Relaxed structures from a DFT study of Cr(CO)6 adsorbed on bare α-Al2O3(0001)

They can include metastable forms and reference structures, such as a clean host or a free molecule. Learned potentials proposed many of the starting structures, and made any amorphous part.

A slab (Al56C6CrO90), relaxed in r2SCAN+rVV10 with the first 35 atoms held:
153
Lattice="12.5758 0 0 -6.2879 10.891 0 0 0 28" pbc="T T F"
Al 0.001 0 5
Al 8.085 1.556 5
Al 3.594 3.112 5
Al -0.897 4.668 5
Al 7.187 6.224 5
Al 2.696 7.78 5
Al -1.796 9.335 5
O 11.002 0.59 5.137
O 1.299 1.069 5.137
O 3.871 1.453 5.137
O 6.511 2.146 5.137
O 9.383 2.625 5.137
O -0.621 3.009 5.137
O 2.019 3.702 5.137
O 4.892 4.181 5.137
O 7.464 4.565 5.137
O -2.472 5.258 5.137
O 0.401 5.737 5.137
O 2.972 6.121 5.137
O 5.612 6.814 5.137
O -4.091 7.293 5.137
O -1.519 7.677 5.137
O 1.121 8.369 5.137
O 3.994 8.848 5.137
O 6.565 9.233 5.137
O -3.37 9.925 5.137
O -0.498 10.404 5.137
O 2.074 10.789 5.137
Al 5.391 1.038 6.002
Al 0.899 2.594 6.002
Al 8.984 4.149 6.002
Al 4.492 5.705 6.002
Al 0.001 7.261 6.002
Al -4.49 8.817 6.002
Al 3.594 10.373 6.002
Al 2.697 0.518 6.284
Al 10.78 2.075 6.283
Al 6.289 3.63 6.284
Al 1.797 5.188 6.284
Al -2.693 6.744 6.284
Al 5.391 8.298 6.284
Al 0.898 9.854 6.283
O 4.278 0.065 7.277
O 6.794 0.561 7.281
O 9.593 0.937 7.284
O -0.216 1.616 7.284
O 2.299 2.118 7.281
O 5.104 2.492 7.282
O 7.873 3.176 7.28
O 10.388 3.672 7.284
O 0.612 4.042 7.28
O 3.379 4.728 7.285
O 5.895 5.229 7.285
O 8.696 5.599 7.281
O -1.114 6.284 7.281
O 1.404 6.782 7.282
O 4.203 7.158 7.285
O 6.969 7.841 7.282
O -3.092 8.34 7.277
O -0.286 8.711 7.277
O 2.482 9.399 7.281
O 4.992 9.898 7.28
O -4.779 10.271 7.281
Al 8.082 1.56 8.177
Al 3.594 3.107 8.178
Al -0.893 4.67 8.177
Al 7.192 6.227 8.178
Al 2.691 7.782 8.178
Al -1.796 9.336 8.166
Al 6.288 10.886 8.177
Al 5.391 1.036 8.595
Al 0.899 2.591 8.575
Al 8.986 4.15 8.575
Al 4.492 5.705 8.578
Al -0.001 7.262 8.595
Al -4.489 8.819 8.595
Al 3.592 10.374 8.575
O 8.378 0.101 9.485
O 11.167 0.474 9.486
O 1.115 0.982 9.485
O 3.877 1.664 9.471
O 6.693 2.037 9.468
O 9.2 2.541 9.486
O -0.602 3.211 9.486
O 2.183 3.582 9.49
O 4.707 4.092 9.485
O 7.485 4.767 9.49
O -2.304 5.142 9.485
O 0.215 5.634 9.468
O 2.988 6.326 9.485
O 5.783 6.698 9.485
O 8.3 7.193 9.471
O -1.517 7.887 9.465
O 1.301 8.259 9.471
O 3.809 8.767 9.49
O 6.569 9.445 9.468
O -3.189 9.819 9.465
O -0.68 10.301 9.465
Al 2.707 0.508 10.472
Al 10.78 2.075 10.482
Al 6.287 3.622 10.479
Al 1.79 5.193 10.479
Al -2.69 6.758 10.472
Al 5.4 8.302 10.479
Al 0.884 9.85 10.472
Al -1.796 9.336 10.736
Al 8.072 1.552 10.758
Al 3.598 3.102 10.76
Al -0.895 4.681 10.758
Al 7.194 6.233 10.76
Al 2.685 7.781 10.76
Al -6.277 10.883 10.758
O 6.95 0.446 11.613
O 9.598 1.143 11.622
O -0.398 1.518 11.622
O 2.481 1.994 11.632
O 5.116 2.686 11.622
O 7.681 3.075 11.629
O -2.012 3.564 11.622
O 0.62 4.259 11.629
O 3.192 4.632 11.622
O 6.072 5.116 11.622
O 8.712 5.819 11.633
O -1.292 6.206 11.612
O 1.566 6.675 11.622
O 4.213 7.368 11.622
O 6.796 7.755 11.623
O -2.916 8.238 11.622
O -0.284 8.914 11.621
O 2.284 9.303 11.632
O 5.176 9.782 11.629
O -4.757 10.464 11.612
O -2.186 10.855 11.622
Al 0.901 2.594 11.673
Al 8.982 4.151 11.674
Al 4.492 5.705 11.695
Al 3.594 10.371 11.674
Al 5.39 1.039 11.903
Al 0.002 7.261 11.9
Al -4.491 8.816 11.904
O 5.351 0.784 14.009
O -0.205 7.426 14.005
O -4.243 8.925 14.011
C -0.816 8.164 14.643
C -1.264 10.777 14.65
C -3.301 9.087 14.651
Cr -1.789 9.339 15.723
C -2.327 7.864 16.815
C -0.237 9.598 16.811
C -2.776 10.536 16.842
O 0.691 9.757 17.45
O 2.924 0.358 17.505
O -2.649 6.981 17.456

A slab (Al56C6CrO90), relaxed in r2SCAN+rVV10 with the first 35 atoms held:
153
Lattice="12.5758 0 0 -6.2879 10.891 0 0 0 28" pbc="T T F"
Al 0.001 0 5
Al 8.085 1.556 5
Al 3.594 3.112 5
Al -0.897 4.668 5
Al 7.187 6.224 5
Al 2.696 7.78 5
Al -1.796 9.335 5
O 11.002 0.59 5.137
O 1.299 1.069 5.137
O 3.871 1.453 5.137
O 6.511 2.146 5.137
O 9.383 2.625 5.137
O -0.621 3.009 5.137
O 2.019 3.702 5.137
O 4.892 4.181 5.137
O 7.464 4.565 5.137
O -2.472 5.258 5.137
O 0.401 5.737 5.137
O 2.972 6.121 5.137
O 5.612 6.814 5.137
O -4.091 7.293 5.137
O -1.519 7.677 5.137
O 1.121 8.369 5.137
O 3.994 8.848 5.137
O 6.565 9.233 5.137
O -3.37 9.925 5.137
O -0.498 10.404 5.137
O 2.074 10.789 5.137
Al 5.391 1.038 6.002
Al 0.899 2.594 6.002
Al 8.984 4.149 6.002
Al 4.492 5.705 6.002
Al 0.001 7.261 6.002
Al -4.49 8.817 6.002
Al 3.594 10.373 6.002
Al 2.696 0.519 6.283
Al 10.781 2.075 6.283
Al 6.289 3.63 6.283
Al 1.797 5.185 6.283
Al -2.694 6.743 6.283
Al 5.392 8.298 6.283
Al 0.898 9.855 6.283
O 4.279 0.065 7.277
O 6.794 0.56 7.281
O 9.591 0.935 7.284
O -0.218 1.617 7.281
O 2.298 2.118 7.277
O 5.103 2.493 7.281
O 7.871 3.175 7.279
O 10.383 3.673 7.279
O 0.611 4.047 7.281
O 3.381 4.732 7.28
O 5.896 5.23 7.283
O 8.696 5.599 7.279
O -1.112 6.283 7.284
O 1.404 6.784 7.285
O 4.204 7.159 7.285
O 6.97 7.84 7.281
O -3.086 8.338 7.281
O -0.286 8.71 7.28
O 2.479 9.396 7.285
O 4.992 9.897 7.28
O -4.778 10.266 7.277
Al 8.081 1.56 8.177
Al 3.59 3.11 8.171
Al -0.899 4.662 8.177
Al 7.193 6.226 8.177
Al 2.696 7.78 8.181
Al -1.795 9.34 8.171
Al -6.283 10.888 8.171
Al 5.39 1.039 8.595
Al 0.898 2.592 8.595
Al 8.983 4.149 8.576
Al 4.495 5.704 8.575
Al -0.001 7.259 8.575
Al -4.489 8.817 8.595
Al 3.593 10.376 8.575
O 8.377 0.102 9.485
O 11.168 0.474 9.483
O 1.115 0.965 9.465
O 3.872 1.665 9.465
O 6.693 2.036 9.467
O 9.2 2.54 9.485
O -0.617 3.222 9.467
O 2.198 3.592 9.469
O 4.709 4.095 9.483
O 7.481 4.767 9.485
O -2.306 5.141 9.485
O 0.216 5.648 9.485
O 2.993 6.324 9.488
O 5.782 6.698 9.485
O 8.299 7.189 9.467
O -1.501 7.878 9.483
O 1.287 8.25 9.488
O 3.807 8.765 9.488
O 6.571 9.443 9.469
O -3.188 9.818 9.465
O -0.682 10.304 9.469
Al 2.696 0.519 10.461
Al 10.79 2.077 10.476
Al 6.286 3.621 10.476
Al 1.796 5.171 10.479
Al -2.701 6.75 10.476
Al 5.404 8.305 10.479
Al 0.886 9.863 10.479
Al 0.016 0.003 10.747
Al 3.588 3.098 10.747
Al -1.805 9.347 10.747
Al 8.077 1.556 10.759
Al -0.894 4.661 10.759
Al 7.191 6.23 10.758
Al 2.695 7.779 10.765
O 6.955 0.452 11.621
O 9.605 1.145 11.621
O -0.387 1.527 11.609
O 2.467 1.999 11.622
O 5.11 2.684 11.609
O 7.68 3.077 11.629
O -2.012 3.556 11.629
O 0.624 4.24 11.621
O 3.193 4.622 11.629
O 6.071 5.113 11.62
O 8.707 5.814 11.629
O -1.301 6.189 11.621
O 1.577 6.665 11.623
O 4.22 7.368 11.623
O 6.796 7.754 11.62
O -2.924 8.236 11.608
O -0.288 8.928 11.629
O 2.289 9.305 11.623
O 5.182 9.789 11.629
O -4.76 10.471 11.622
O -2.196 10.868 11.622
Al 8.984 4.149 11.688
Al 4.491 5.702 11.675
Al -0.001 7.263 11.674
Al 3.597 10.373 11.675
Al 5.392 1.039 11.901
Al 0.897 2.594 11.901
Al -4.49 8.814 11.9
O 5.124 1.047 14.005
O 1.022 2.355 14.004
O -4.353 9.034 14
C 4.187 0.842 14.642
C 1.664 1.643 14.641
C -4.059 9.947 14.636
Cr 2.692 0.509 15.714
C 1.16 0.164 16.807
C 3.159 1.998 16.823
C -2.537 10.24 16.806
O -1.903 9.544 17.444
O -6.046 10.847 17.446
O 3.437 2.888 17.473

A slab (Al56C6CrO90), relaxed in r2SCAN+rVV10 with the first 35 atoms held:
153
Lattice="12.5758 0 0 -6.2879 10.891 0 0 0 28" pbc="T T F"
Al 0.001 0 5
Al 8.085 1.556 5
Al 3.594 3.112 5
Al -0.897 4.668 5
Al 7.187 6.224 5
Al 2.696 7.78 5
Al -1.796 9.335 5
O 11.002 0.59 5.137
O 1.299 1.069 5.137
O 3.871 1.453 5.137
O 6.511 2.146 5.137
O 9.383 2.625 5.137
O -0.621 3.009 5.137
O 2.019 3.702 5.137
O 4.892 4.181 5.137
O 7.464 4.565 5.137
O -2.472 5.258 5.137
O 0.401 5.737 5.137
O 2.972 6.121 5.137
O 5.612 6.814 5.137
O -4.091 7.293 5.137
O -1.519 7.677 5.137
O 1.121 8.369 5.137
O 3.994 8.848 5.137
O 6.565 9.233 5.137
O -3.37 9.925 5.137
O -0.498 10.404 5.137
O 2.074 10.789 5.137
Al 5.391 1.038 6.002
Al 0.899 2.594 6.002
Al 8.984 4.149 6.002
Al 4.492 5.705 6.002
Al 0.001 7.261 6.002
Al -4.49 8.817 6.002
Al 3.594 10.373 6.002
Al 2.696 0.52 6.28
Al 10.78 2.075 6.285
Al 6.291 3.633 6.285
Al 1.797 5.19 6.285
Al -2.694 6.741 6.279
Al 5.388 8.296 6.282
Al 0.902 9.855 6.284
O 4.272 0.068 7.291
O 6.793 0.562 7.28
O 9.597 0.937 7.282
O -0.21 1.619 7.285
O 2.3 2.121 7.285
O 5.097 2.481 7.287
O 7.872 3.176 7.277
O 10.383 3.677 7.274
O 0.623 4.047 7.292
O 3.368 4.733 7.285
O 5.891 5.229 7.277
O 8.693 5.603 7.279
O -1.113 6.286 7.279
O 1.401 6.789 7.278
O 4.203 7.16 7.282
O 6.973 7.841 7.276
O -3.086 8.333 7.269
O -0.282 8.71 7.274
O 2.483 9.398 7.285
O 4.998 9.894 7.281
O -4.778 10.268 7.278
Al 3.59 3.12 8.148
Al 8.085 1.562 8.175
Al -0.898 4.668 8.166
Al 7.181 6.217 8.178
Al 2.693 7.779 8.185
Al -1.781 9.321 8.159
Al 6.288 10.888 8.167
Al 5.402 1.04 8.607
Al 0.892 2.608 8.621
Al 8.982 4.158 8.579
Al 4.491 5.726 8.61
Al 0.01 7.26 8.587
Al -4.505 8.786 8.56
Al 3.597 10.375 8.585
O -0.634 3.236 9.45
O 4.72 4.076 9.433
O -3.187 9.769 9.422
O 8.379 0.113 9.472
O 11.193 0.487 9.468
O 1.15 0.984 9.477
O 3.823 1.682 9.508
O 6.692 2.051 9.461
O 9.201 2.548 9.483
O 7.477 4.775 9.476
O -2.307 5.154 9.481
O 0.222 5.648 9.473
O 2.967 6.339 9.468
O 5.804 6.722 9.461
O 8.303 7.2 9.474
O -1.497 7.886 9.481
O 1.292 8.264 9.489
O 3.819 8.763 9.489
O 6.599 9.452 9.485
O -0.687 10.298 9.457
O 2.201 3.552 9.554
Al 2.725 0.405 10.279
Al 10.786 2.09 10.451
Al 6.294 3.641 10.477
Al 1.797 5.187 10.509
Al -2.702 6.762 10.476
Al 5.393 8.298 10.489
Al 0.904 9.871 10.479
Al 3.666 3.219 10.701
Al -0.897 4.692 10.727
Al 0.02 0.048 10.754
Al 8.07 1.561 10.758
Al 7.17 6.234 10.761
Al 2.716 7.769 10.772
Al -1.77 9.362 10.756
O 4.067 0.052 11.536
O 6.936 0.462 11.587
O 9.608 1.151 11.608
O -0.39 1.56 11.589
O 5.086 2.684 11.602
O 7.683 3.09 11.63
O -1.994 3.574 11.642
O 0.6 4.272 11.601
O 3.222 4.674 11.596
O 6.038 5.128 11.59
O 8.701 5.819 11.62
O -1.304 6.215 11.611
O 1.576 6.683 11.643
O 4.234 7.348 11.633
O 6.804 7.776 11.629
O -2.921 8.273 11.609
O -0.278 8.945 11.644
O 2.309 9.312 11.621
O 5.197 9.811 11.624
O -4.712 10.557 11.584
Al 8.991 4.159 11.741
Al -4.494 8.873 11.749
Al 0 7.279 11.752
Al 3.609 10.383 11.752
Al 5.39 1.043 12.016
Al 4.505 5.716 12.075
Al 0.549 2.747 12.343
O 2.361 2.309 12.608
O 5.409 1.118 13.928
C 2.163 2.612 13.874
O 4.5 5.346 13.974
O 0.897 2.784 14.126
C 4.699 1.838 14.543
C 4.143 4.37 14.538
Cr 3.539 2.897 15.406
C 2.691 1.335 16.127
C 2.191 4.009 16.234
O 2.178 0.389 16.499
O 1.421 4.69 16.72
C 4.691 3.123 16.88
O 5.424 3.259 17.748

A slab (Al56C6CrO90), relaxed in r2SCAN+rVV10 with the first 35 atoms held:
153
Lattice="12.5758 0 0 -6.2879 10.891 0 0 0 28" pbc="T T F"
Al 0.001 0 5
Al 8.085 1.556 5
Al 3.594 3.112 5
Al -0.897 4.668 5
Al 7.187 6.224 5
Al 2.696 7.78 5
Al -1.796 9.335 5
O 11.002 0.59 5.137
O 1.299 1.069 5.137
O 3.871 1.453 5.137
O 6.511 2.146 5.137
O 9.383 2.625 5.137
O -0.621 3.009 5.137
O 2.019 3.702 5.137
O 4.892 4.181 5.137
O 7.464 4.565 5.137
O -2.472 5.258 5.137
O 0.401 5.737 5.137
O 2.972 6.121 5.137
O 5.612 6.814 5.137
O -4.091 7.293 5.137
O -1.519 7.677 5.137
O 1.121 8.369 5.137
O 3.994 8.848 5.137
O 6.565 9.233 5.137
O -3.37 9.925 5.137
O -0.498 10.404 5.137
O 2.074 10.789 5.137
Al 5.391 1.038 6.002
Al 0.899 2.594 6.002
Al 8.984 4.149 6.002
Al 4.492 5.705 6.002
Al 0.001 7.261 6.002
Al -4.49 8.817 6.002
Al 3.594 10.373 6.002
Al 2.696 0.519 6.284
Al 10.781 2.075 6.284
Al 6.289 3.63 6.284
Al 1.797 5.185 6.284
Al -2.694 6.743 6.284
Al 5.392 8.299 6.284
Al 0.898 9.855 6.284
O 4.279 0.065 7.277
O 6.794 0.56 7.281
O 9.592 0.935 7.284
O -0.217 1.617 7.282
O 2.298 2.118 7.277
O 5.104 2.493 7.282
O 7.872 3.176 7.28
O 10.383 3.673 7.28
O 0.611 4.048 7.282
O 3.381 4.732 7.28
O 5.896 5.231 7.284
O 8.697 5.6 7.28
O -1.112 6.283 7.284
O 1.404 6.784 7.286
O 4.204 7.159 7.286
O 6.971 7.841 7.282
O -3.086 8.338 7.282
O -0.286 8.71 7.28
O 2.479 9.396 7.285
O 4.993 9.897 7.28
O -4.777 10.266 7.277
Al 8.081 1.56 8.177
Al 3.59 3.111 8.172
Al -0.898 4.662 8.178
Al 7.193 6.226 8.178
Al 2.696 7.78 8.182
Al -1.795 9.341 8.172
Al -6.283 10.889 8.172
Al 5.39 1.039 8.595
Al 0.899 2.592 8.595
Al 8.984 4.15 8.577
Al 4.496 5.705 8.576
Al -0.001 7.259 8.576
Al -4.488 8.817 8.596
Al 3.594 10.376 8.575
O 8.378 0.102 9.486
O 11.168 0.474 9.485
O 1.116 0.966 9.466
O 3.873 1.665 9.466
O 6.693 2.037 9.468
O 9.2 2.54 9.486
O -0.616 3.222 9.469
O 2.198 3.592 9.47
O 4.709 4.096 9.484
O 7.482 4.767 9.486
O -2.306 5.142 9.486
O 0.216 5.648 9.486
O 2.993 6.325 9.489
O 5.782 6.699 9.487
O 8.299 7.19 9.469
O -1.501 7.879 9.485
O 1.287 8.25 9.489
O 3.808 8.765 9.489
O 6.572 9.443 9.47
O -3.188 9.818 9.466
O -0.682 10.305 9.47
Al 2.696 0.519 10.463
Al 10.79 2.077 10.477
Al 6.286 3.622 10.477
Al 1.797 5.172 10.48
Al -2.7 6.75 10.477
Al 5.405 8.306 10.481
Al 0.887 9.863 10.48
Al 0.017 0.003 10.749
Al 3.589 3.098 10.748
Al -1.805 9.348 10.749
Al 8.078 1.557 10.759
Al -0.893 4.662 10.76
Al 7.192 6.232 10.76
Al 2.696 7.78 10.766
O 6.956 0.453 11.621
O 9.605 1.146 11.622
O -0.386 1.528 11.611
O 2.468 2 11.624
O 5.11 2.685 11.61
O 7.681 3.077 11.63
O -2.011 3.557 11.631
O 0.624 4.241 11.622
O 3.193 4.622 11.63
O 6.072 5.114 11.622
O 8.707 5.815 11.631
O -1.301 6.19 11.622
O 1.578 6.665 11.625
O 4.221 7.369 11.625
O 6.798 7.756 11.623
O -2.924 8.238 11.611
O -0.287 8.928 11.63
O 2.29 9.306 11.625
O 5.182 9.79 11.63
O -4.759 10.472 11.624
O -2.195 10.869 11.624
Al 8.984 4.15 11.69
Al 4.492 5.703 11.676
Al 0 7.264 11.677
Al 3.597 10.374 11.677
Al 5.394 1.04 11.9
Al 0.898 2.595 11.902
Al -4.489 8.816 11.905
O 5.141 1.052 14.002
O 1.028 2.365 14.008
O -4.342 9.054 14.012
C 4.203 0.854 14.638
C 1.676 1.659 14.645
C -4.046 9.965 14.65
Cr 2.713 0.535 15.72
C 1.195 0.208 16.838
C 3.197 2.036 16.802
C -2.511 10.278 16.82
O 3.489 2.935 17.435
O 0.289 0.016 17.498
O -1.873 9.594 17.467
